Relaxed surfaces of LaHfN2 (R-3m)

Miller indices refer to the conventional cell with roughly a = 3.4 Å, c = 17.6 Å. A slab's termination, or an adsorbate's site, needn't be the most stable one. Unless it was free, the lattice is the bulk crystal's, which may come from another functional.

A (10-14) slab (6 Hf, 6 La and 12 N atoms), relaxed in r2SCAN:
24
Lattice="3.3426 0 0 0 7.0643 0 0 0 28.0878" pbc="T T F"
La 1.671 2.267 7.908
N 0 4.345 7.95
N 0 0.3 8.123
Hf 1.671 5.813 8.191
N 1.671 5.941 10.242
Hf 0 0.422 10.424
N 1.671 1.896 10.474
La 0 3.886 10.466
N 0 0.459 12.646
La 1.671 5.49 12.831
Hf 1.671 1.966 12.856
N 0 3.469 13.036
N 1.671 2.014 15.052
Hf 0 3.517 15.232
La 0 7.057 15.256
N 1.671 5.024 15.442
La 1.671 1.596 17.622
N 0 3.586 17.614
Hf 1.671 5.06 17.664
N 0 6.606 17.846
Hf 0 6.734 19.897
N 1.671 5.183 19.965
N 1.671 1.138 20.138
La 0 3.216 20.18

A (10-14) slab with La2 beyond the crystal's formula (8 Hf, 10 La and 16 N atoms), relaxed in r2SCAN:
34
Lattice="3.3426 0 0 0 14.1286 0 0 0 25.6632" pbc="T T F"
La 1.671 9.569 7.73
La 1.671 1.951 7.796
N 0 11.366 7.867
N 0 0.217 8.137
Hf 1.671 12.827 8.225
La 0 3.999 10.303
N 1.671 12.975 10.256
Hf 0 0.447 10.425
N 1.671 5.974 10.405
La 0 10.82 10.403
N 1.671 1.889 10.467
Hf 0 7.412 10.569
N 1.671 8.929 10.58
N 0 0.458 12.66
N 0 7.506 12.661
Hf 1.671 1.951 12.832
Hf 1.671 9.015 12.832
La 1.671 12.583 12.774
La 1.671 5.446 12.89
N 0 3.443 13.003
N 0 10.524 13.002
N 1.671 9.1 15.083
Hf 0 10.617 15.095
N 1.671 2.012 15.196
Hf 0 3.454 15.238
La 0 7.209 15.26
N 1.671 12.056 15.258
N 1.671 5.055 15.407
La 0 14.03 15.36
Hf 1.671 5.203 17.439
N 0 3.684 17.526
N 0 6.664 17.796
La 1.671 1.95 17.868
La 1.671 8.46 17.933

A (10-14) slab with HfLa beyond the crystal's formula (10 Hf, 10 La and 18 N atoms), relaxed in r2SCAN:
38
Lattice="3.3426 0 0 0 14.1286 0 0 0 25.6632" pbc="T T F"
La 1.671 2.069 7.947
La 1.671 9.427 7.921
N 0 11.41 7.941
N 0 7.287 8.108
N 0 0.242 8.169
Hf 1.671 5.999 8.212
Hf 1.671 12.827 8.231
N 1.671 5.984 10.234
N 1.671 12.967 10.294
La 0 3.833 10.355
Hf 0 7.529 10.45
Hf 0 0.387 10.461
N 1.671 1.847 10.516
N 1.671 8.973 10.54
La 0 10.921 10.481
N 0 7.507 12.619
N 0 0.444 12.684
Hf 1.671 1.951 12.832
La 1.671 5.476 12.778
Hf 1.671 9.015 12.832
La 1.671 12.553 12.885
N 0 3.457 12.979
N 0 10.523 13.045
N 1.671 2.054 15.148
N 1.671 9.057 15.123
Hf 0 3.514 15.202
La 0 7.109 15.183
Hf 0 10.5 15.214
La 0 0.068 15.308
N 1.671 5.063 15.369
N 1.671 12.046 15.429
Hf 1.671 5.203 17.432
N 0 3.659 17.494
Hf 1.671 12.031 17.451
N 0 10.743 17.555
La 1.671 1.833 17.716
N 0 6.62 17.722
La 1.671 8.602 17.742
